Relaxed structures from a DFT study of C on As's site at the Ga core of the 90° Shockley partial in GaAs (F-43m)

They can include metastable forms and reference structures, such as a clean host or a free molecule. Learned potentials proposed many of the starting structures, and made any amorphous part.

The defect in the dipole's cell (As287CGa288, net moment 1 μB), relaxed in r2SCAN:
576
Lattice="19.6274 -19.6999 0.0151 21.968 19.6999 -0.0305 0 0 16.0337" pbc="T T T"
As 20.428 -16.825 0.031
Ga 22.713 -15.998 0.03
As 15.677 -13.545 0.024
As 22.624 -13.537 0.019
Ga 17.997 -12.721 0.023
Ga 24.904 -12.663 0.007
As 10.983 -10.257 0.029
As 17.97 -10.259 0.012
Ga 13.321 -9.437 0.006
Ga 20.288 -9.439 0.008
As 20.325 -6.979 -0.001
Ga 29.485 -6.221 0.006
Ga 8.677 -6.028 0.023
As 36.209 -3.773 0.009
As 8.704 -3.518 0.028
Ga 3.832 -2.845 0.034
As 38.201 -0.439 -0.013
Ga 1.12 0.422 0.047
Ga 35.872 0.351 -0.013
As 35.439 2.812 0.017
C 7.533 3.068 0.011
Ga 37.747 3.694 0.008
As 16.65 6.123 -0.011
As 30.598 6.104 0.027
As 23.579 6.175 -0.01
Ga 32.94 6.947 0.011
Ga 18.958 6.96 -0.013
Ga 25.917 6.996 -0.003
As 19.003 9.415 -0.004
As 25.968 9.466 -0.002
Ga 14.403 10.191 0.016
Ga 21.307 10.257 -0.009
Ga 28.3 10.306 0.012
As 21.285 12.715 -0.007
As 28.312 12.793 0.001
Ga 16.67 13.482 -0.004
Ga 23.592 13.549 -0.006
As 23.496 16.005 -0.009
Ga 18.839 16.801 -0.006
As 3.473 -0.4 0.111
Ga 7.482 1.104 0.11
Ga 30.589 3.613 0.071
As 14.391 12.634 0.057
Ga 31.809 -3.009 0.159
As 32.292 -0.657 0.563
Ga 6.618 3.742 1.702
Ga 10.943 0.645 1.805
As 12.296 -3.649 1.936
As 28.748 -0.475 1.938
As 34.682 -0.526 1.915
As 14.997 -0.409 1.934
Ga 24.317 0.428 1.918
As 10.753 3.03 1.93
Ga 13.109 3.739 1.949
Ga 8.675 7.042 1.942
As 16.983 -16.828 2.033
Ga 19.282 -15.991 2.035
As 19.17 -13.538 2.023
As 26.045 -13.518 1.978
Ga 14.471 -12.762 2.03
Ga 21.474 -12.716 2.015
As 14.47 -10.278 2.02
As 21.437 -10.261 2.01
As 28.301 -10.235 1.987
Ga 30.613 -9.5 1.992
Ga 9.817 -9.393 2.034
Ga 16.804 -9.449 2.019
Ga 23.737 -9.431 2.01
As 30.611 -7.076 1.993
As 16.848 -6.979 2.015
As 23.765 -6.98 2.001
As 9.839 -6.893 2.029
Ga 19.183 -6.16 2.006
Ga 26.068 -6.17 1.993
Ga 12.201 -6.118 1.976
As 19.308 -3.699 2.003
As 26.157 -3.716 1.986
As 5.098 -3.611 2.026
Ga 14.686 -2.856 1.981
Ga 21.644 -2.862 1.987
Ga 28.462 -2.933 1.992
Ga 35.11 -2.924 2.023
Ga 7.43 -2.692 2.009
As 21.957 -0.412 1.968
Ga 17.357 0.405 1.957
Ga 39.287 0.417 1.998
As 4.314 2.923 1.984
As 17.651 2.852 1.978
As 24.621 2.876 1.973
Ga 34.169 3.548 2.029
Ga 19.977 3.694 1.978
Ga 27.003 3.669 1.984
As 20.103 6.15 1.989
As 27.083 6.142 1.993
As 34.101 6.059 2.009
As 13.216 6.172 1.983
Ga 29.435 6.944 2.036
Ga 15.527 6.951 1.991
Ga 22.421 6.993 1.99
As 15.558 9.393 2.01
As 29.463 9.438 2.016
As 22.474 9.453 1.995
Ga 17.85 10.231 1.997
Ga 24.795 10.291 1.998
As 17.826 12.682 2.001
As 24.791 12.759 1.997
Ga 20.114 13.522 1.996
Ga 27.116 13.614 2.002
As 20.013 15.973 1.991
Ga 22.294 16.815 1.991
As 21.98 19.27 2.004
Ga 32.89 -6.263 2.095
Ga 4.673 0.483 2.083
As 31.711 2.75 2.115
As 32.864 -3.836 2.181
As 7.172 -0.198 2.174
Ga 31.022 0.363 2.354
As 11.686 -0.419 3.838
Ga 27.629 0.403 3.896
Ga 35.834 0.397 3.895
As 7.503 3.059 3.941
As 20.473 -16.82 4.021
Ga 22.77 -15.985 4.015
As 15.686 -13.548 4.03
As 22.62 -13.54 4.021
Ga 18.004 -12.724 4.026
Ga 24.913 -12.738 4.004
As 10.98 -10.265 4.034
As 17.976 -10.266 4.018
As 24.869 -10.286 4.002
Ga 27.155 -9.467 3.997
Ga 13.312 -9.418 4.022
Ga 20.293 -9.444 4.014
As 20.331 -6.987 4.005
As 27.159 -7.036 3.996
As 13.341 -6.934 4.011
Ga 29.47 -6.327 3.995
Ga 22.642 -6.155 4.003
Ga 15.69 -6.128 4.016
Ga 8.667 -5.999 4.031
As 29.469 -3.914 3.978
As 36.246 -3.756 4.02
As 15.792 -3.657 4.023
As 22.757 -3.699 3.991
As 8.674 -3.477 4.034
Ga 3.821 -2.86 4.019
Ga 18.162 -2.858 4.001
Ga 25.071 -2.874 3.986
Ga 11.144 -2.834 3.95
As 3.488 -0.405 4.029
As 18.43 -0.407 4.003
As 25.328 -0.42 3.962
As 38.192 -0.432 3.996
Ga 1.155 0.428 4.005
Ga 14.009 0.425 4
Ga 20.807 0.421 3.975
As 28.14 2.827 4.011
As 35.44 2.842 4.024
As 14.216 2.877 3.95
As 21.114 2.87 3.978
Ga 16.534 3.686 3.978
Ga 23.46 3.703 3.976
Ga 37.76 3.693 4.002
Ga 9.766 3.873 4.025
As 16.653 6.136 3.996
As 23.578 6.166 3.988
As 9.812 6.286 3.96
Ga 32.939 6.936 4.014
Ga 12.117 7.012 3.994
Ga 18.96 6.964 3.992
Ga 25.915 6.989 3.992
As 12.128 9.439 3.995
As 19.003 9.416 3.996
As 25.965 9.462 3.998
Ga 14.433 10.204 4.022
Ga 21.305 10.256 3.998
Ga 28.298 10.304 4.01
As 21.282 12.712 3.999
As 28.307 12.792 4.006
Ga 16.691 13.498 4.012
Ga 23.586 13.543 3.998
As 23.488 15.998 3.992
Ga 18.872 16.815 3.999
Ga 30.577 3.593 4.11
As 30.593 6.089 4.065
As 14.424 12.634 4.054
Ga 31.687 -3.038 4.192
Ga 8.053 0.712 4.367
As 31.179 -0.633 4.702
Ga 10.251 0.64 5.476
As 28.872 -0.615 5.735
As 34.837 -0.466 5.931
As 16.988 -16.829 6.036
Ga 19.297 -16.001 6.033
As 19.172 -13.546 6.031
As 26.034 -13.49 6.043
Ga 14.513 -12.719 6.033
Ga 21.474 -12.724 6.03
As 14.491 -10.252 6.021
As 21.438 -10.269 6.019
As 28.302 -10.234 6.008
Ga 23.741 -9.451 6.008
Ga 30.611 -9.477 6.018
Ga 9.813 -9.395 6.034
Ga 16.82 -9.437 6.019
As 16.861 -6.975 6.006
As 23.764 -6.999 6.003
As 30.611 -7.048 6.022
As 9.823 -6.897 6.035
Ga 19.192 -6.157 6.005
Ga 26.065 -6.193 6.001
Ga 12.175 -6.077 6.022
As 5.008 -3.691 6.03
As 19.317 -3.699 5.991
As 26.136 -3.748 5.994
As 12.228 -3.588 6.028
Ga 28.44 -3.017 5.962
Ga 21.649 -2.863 5.993
Ga 35.1 -2.93 6.013
Ga 7.305 -2.795 6.041
Ga 14.636 -2.795 6.037
As 21.939 -0.412 5.974
Ga 17.293 0.419 6.033
Ga 24.265 0.442 5.969
Ga 39.336 0.42 5.982
As 4.219 2.885 6.039
As 17.655 2.864 5.986
As 24.594 2.887 5.99
As 10.91 2.961 5.95
Ga 13.199 3.739 5.986
Ga 19.981 3.691 5.983
Ga 26.962 3.7 5.984
Ga 34.25 3.684 6.042
Ga 6.47 3.774 6.024
As 20.104 6.149 5.995
As 13.244 6.178 5.986
As 27.065 6.162 6.004
As 34.154 6.15 6.021
Ga 8.69 7.036 5.987
Ga 15.544 6.97 6.007
Ga 22.42 6.979 5.994
Ga 29.416 6.968 6.039
As 15.572 9.41 6.024
As 22.463 9.438 6.002
As 29.452 9.449 6.022
Ga 17.868 10.232 6.004
Ga 24.78 10.26 6.004
As 17.846 12.676 6.004
As 24.756 12.721 6.004
Ga 20.129 13.531 6.007
Ga 27.07 13.553 6.007
As 20.033 15.985 6.003
Ga 22.317 16.828 6.005
As 22.052 19.289 6.007
Ga 32.908 -6.277 6.072
As 32.881 -3.845 6.137
As 6.745 -0.385 6.13
As 14.895 -0.338 6.144
Ga 4.468 0.429 6.092
As 31.916 2.816 6.134
Ga 32.588 0.428 6.402
As 10.16 -0.398 7.719
Ga 10.817 -2.787 7.934
As 25.481 -0.413 7.905
Ga 27.881 0.418 7.856
Ga 35.947 0.378 7.91
As 15.687 -13.547 8.04
As 22.622 -13.534 8.041
Ga 18.008 -12.726 8.037
Ga 24.902 -12.678 8.041
As 17.979 -10.265 8.024
As 10.976 -10.249 8.046
As 24.88 -10.234 8.024
Ga 13.314 -9.43 8.023
Ga 20.296 -9.442 8.022
Ga 27.178 -9.419 8.011
As 13.359 -6.955 8
As 20.333 -6.982 8.01
As 27.203 -6.975 8.01
Ga 15.706 -6.151 8.007
Ga 22.65 -6.158 8.008
Ga 29.512 -6.196 8.02
Ga 8.594 -6.114 8.045
As 36.242 -3.787 8.007
As 15.832 -3.692 7.989
As 22.769 -3.695 7.995
As 29.57 -3.739 8.008
Ga 18.189 -2.871 7.995
Ga 25.085 -2.857 7.988
As 18.517 -0.424 7.973
As 38.257 -0.434 7.997
Ga 20.836 0.427 7.971
As 35.458 2.821 8.033
As 7.607 2.894 8.03
As 21.11 2.877 7.995
As 28.174 2.859 7.964
As 14.339 3.005 8.003
Ga 23.45 3.712 7.994
Ga 37.777 3.696 8.023
Ga 9.843 3.796 7.97
Ga 16.622 3.757 8.001
As 30.595 6.105 8.039
As 9.826 6.225 7.978
As 16.698 6.19 8.01
As 23.567 6.167 8.005
Ga 12.125 6.992 7.992
Ga 18.993 6.998 8.005
Ga 25.902 6.978 8.012
Ga 32.935 6.956 8.022
As 12.132 9.419 7.996
As 19.019 9.443 8.014
As 25.942 9.44 8.015
Ga 14.43 10.214 8.031
Ga 21.319 10.268 8.01
Ga 28.269 10.262 8.028
As 21.288 12.72 8.014
As 28.247 12.729 8.019
Ga 16.697 13.473 8.005
Ga 23.591 13.545 8.015
As 23.489 15.999 8.016
Ga 18.869 16.801 8.009
As 20.44 -16.826 8.056
Ga 22.721 -15.987 8.058
As 8.505 -3.655 8.054
Ga 3.821 -2.861 8.056
As 3.478 -0.411 8.143
Ga 1.143 0.42 8.086
Ga 7.879 0.417 8.133
Ga 30.588 3.614 8.079
As 14.411 12.65 8.068
Ga 31.886 -3.014 8.2
Ga 13.858 0.624 8.243
As 32.444 -0.625 8.699
Ga 11.634 0.63 9.335
As 34.719 -0.613 9.783
As 12.251 -3.572 9.878
As 28.765 -0.469 9.925
Ga 24.322 0.432 9.923
As 10.946 2.942 9.942
As 19.173 -13.539 10.045
As 26.043 -13.51 10.031
Ga 14.473 -12.764 10.04
Ga 21.475 -12.716 10.044
As 14.472 -10.283 10.026
As 21.441 -10.262 10.029
As 28.3 -10.245 10.008
Ga 16.807 -9.455 10.025
Ga 30.612 -9.501 10.011
Ga 23.744 -9.438 10.034
As 30.608 -7.077 10.013
As 16.855 -6.988 10.013
As 23.771 -6.983 10.017
As 9.831 -6.886 10.046
Ga 19.187 -6.163 10.012
Ga 26.073 -6.164 10.01
Ga 12.184 -6.059 9.967
As 19.319 -3.702 10
As 26.163 -3.708 9.997
Ga 35.113 -3.031 10.026
Ga 21.651 -2.859 9.992
Ga 28.471 -2.929 10.005
Ga 14.691 -2.819 9.972
As 15.215 -0.406 9.997
As 21.971 -0.408 9.963
Ga 17.498 0.416 10.005
Ga 39.286 0.423 10.029
As 4.238 2.879 10.049
As 17.685 2.873 10.011
As 24.619 2.88 9.987
Ga 34.155 3.562 10.029
Ga 19.995 3.705 10.01
Ga 27 3.671 9.999
Ga 13.188 3.828 9.983
As 27.08 6.143 10.01
As 34.097 6.068 10.018
As 13.259 6.243 10.013
As 20.114 6.159 10.011
Ga 8.691 7.028 9.979
Ga 15.564 6.991 10.016
Ga 22.426 6.992 10.013
As 15.579 9.424 10.032
As 22.469 9.449 10.018
As 29.46 9.438 10.032
Ga 17.87 10.249 10.021
Ga 24.786 10.276 10.02
As 17.836 12.695 10.026
As 24.769 12.737 10.023
Ga 20.124 13.529 10.021
Ga 27.086 13.575 10.03
As 20.019 15.981 10.02
Ga 22.302 16.82 10.023
As 21.984 19.276 10.043
As 16.998 -16.824 10.058
Ga 19.304 -15.991 10.067
Ga 9.815 -9.385 10.056
Ga 32.896 -6.302 10.116
As 5.041 -3.662 10.065
Ga 7.355 -2.778 10.107
Ga 4.662 0.439 10.131
As 31.699 2.769 10.133
Ga 6.491 3.749 10.052
Ga 29.431 6.947 10.051
As 32.861 -3.875 10.226
As 7.041 -0.327 10.291
Ga 31.022 0.385 10.405
As 11.776 -0.354 11.649
Ga 11.203 -2.745 11.936
Ga 27.641 0.399 11.902
As 15.675 -13.555 12.044
Ga 17.997 -12.728 12.043
As 10.982 -10.263 12.049
As 17.971 -10.269 12.032
As 24.866 -10.29 12.036
Ga 27.152 -9.472 12.017
Ga 13.313 -9.415 12.02
Ga 20.288 -9.445 12.029
As 20.328 -6.986 12.017
As 27.154 -7.04 12.014
As 13.346 -6.931 11.985
Ga 29.466 -6.335 12.017
Ga 22.639 -6.151 12.013
Ga 15.702 -6.147 12.012
As 29.457 -3.921 11.995
As 15.822 -3.686 11.989
As 22.755 -3.694 12.001
Ga 18.189 -2.867 12.002
Ga 25.069 -2.867 11.996
As 18.553 -0.423 12.026
As 25.333 -0.414 11.97
As 38.079 -0.434 11.965
Ga 14.076 0.396 11.974
Ga 20.887 0.422 12.003
Ga 35.686 0.4 11.953
As 28.138 2.829 12.026
As 35.411 2.849 12.024
As 14.229 2.87 11.985
As 21.134 2.875 12.007
Ga 16.534 3.686 12.009
Ga 23.472 3.709 12.001
Ga 37.751 3.686 12.014
Ga 9.812 3.819 11.96
As 16.663 6.138 12.02
As 9.825 6.247 11.975
As 23.587 6.171 12.011
Ga 32.938 6.939 12.032
Ga 12.114 7.021 12.01
Ga 18.966 6.967 12.015
Ga 25.922 6.993 12.014
As 12.123 9.445 12.019
As 19.006 9.42 12.023
As 25.972 9.466 12.019
Ga 14.434 10.194 12.044
Ga 21.307 10.258 12.023
Ga 28.305 10.311 12.031
As 21.281 12.714 12.026
As 28.32 12.801 12.027
Ga 16.686 13.49 12.038
Ga 23.586 13.543 12.026
As 23.485 15.997 12.029
Ga 18.85 16.815 12.016
As 20.473 -16.821 12.074
Ga 22.77 -15.988 12.09
As 22.618 -13.542 12.051
Ga 24.913 -12.744 12.059
Ga 8.683 -5.98 12.061
As 36.23 -3.761 12.063
As 8.716 -3.457 12.078
Ga 3.818 -2.86 12.067
As 3.477 -0.408 12.09
Ga 1.144 0.424 12.061
As 7.545 3.02 12.138
Ga 30.565 3.614 12.131
As 30.588 6.103 12.081
As 14.422 12.62 12.084
Ga 31.671 -3.047 12.224
Ga 8.097 0.645 12.369
As 31.14 -0.64 12.696
Ga 10.38 0.662 13.355
As 28.851 -0.629 13.755
Ga 14.506 -12.718 14.048
As 21.427 -10.268 14.037
As 28.3 -10.253 14.021
As 14.487 -10.25 14.029
Ga 30.602 -9.488 14.042
Ga 16.818 -9.438 14.034
Ga 23.727 -9.44 14.025
As 30.599 -7.062 14.045
As 16.86 -6.978 14.019
As 23.75 -6.991 14.019
As 9.851 -6.892 14.049
Ga 19.191 -6.16 14.021
Ga 26.054 -6.197 14.017
Ga 12.209 -6.102 14.008
As 26.116 -3.751 14.007
As 19.32 -3.703 14.009
As 12.303 -3.63 13.976
Ga 28.418 -3.033 13.981
Ga 14.697 -2.868 14.01
Ga 21.654 -2.863 14.011
As 34.748 -0.466 14
As 15.058 -0.426 14.03
As 21.968 -0.414 14.018
Ga 17.405 0.409 14.022
Ga 24.291 0.441 14
Ga 39.239 0.411 13.991
As 17.66 2.857 14.01
As 24.606 2.887 14.013
As 10.808 2.985 14.002
Ga 13.118 3.724 13.983
Ga 19.987 3.694 14.01
Ga 26.97 3.699 14.008
As 20.108 6.15 14.017
As 34.15 6.145 14.036
As 13.228 6.162 14
As 27.073 6.165 14.025
Ga 8.679 7.015 14
Ga 15.529 6.954 14.023
Ga 22.427 6.986 14.016
As 15.562 9.394 14.048
As 22.475 9.446 14.023
As 29.461 9.46 14.042
Ga 17.856 10.227 14.027
Ga 24.795 10.279 14.024
As 17.833 12.675 14.035
As 24.784 12.743 14.026
Ga 20.115 13.532 14.027
Ga 27.105 13.592 14.028
As 20.012 15.988 14.024
Ga 22.295 16.828 14.026
As 21.979 19.285 14.018
As 16.959 -16.832 14.054
Ga 19.269 -16.002 14.057
As 19.158 -13.546 14.052
As 26.042 -13.539 14.079
Ga 21.465 -12.724 14.054
Ga 9.822 -9.393 14.056
Ga 32.894 -6.289 14.094
As 5.07 -3.641 14.064
Ga 35.061 -2.924 14.05
Ga 7.39 -2.736 14.112
Ga 4.498 0.458 14.121
As 31.893 2.83 14.14
As 4.301 2.911 14.09
Ga 34.229 3.677 14.066
Ga 29.42 6.976 14.064
As 32.853 -3.863 14.163
As 6.841 -0.288 14.246
Ga 6.617 3.713 14.343
Ga 32.466 0.43 14.423
As 11.346 -0.311 15.659
As 25.491 -0.418 15.939
Ga 13.826 0.434 15.95
Ga 27.893 0.411 15.891
As 24.865 -10.227 16.034
Ga 27.166 -9.433 16.02
As 13.366 -6.965 16.014
As 27.182 -6.995 16.024
Ga 15.714 -6.162 16.03
Ga 22.641 -6.154 16.028
As 29.521 -3.782 16.023
As 15.839 -3.703 16.019
As 22.762 -3.693 16.02
Ga 18.194 -2.882 16.018
Ga 25.081 -2.86 16.012
Ga 11.128 -2.764 15.972
As 18.51 -0.433 16.018
Ga 20.837 0.422 16.009
As 14.198 2.872 15.989
As 21.119 2.873 16.014
As 28.179 2.854 15.987
Ga 9.449 3.695 15.962
Ga 16.53 3.67 16.011
Ga 23.46 3.716 16.015
As 9.769 6.148 15.992
Ga 12.075 6.929 16.001
As 12.107 9.372 16.015
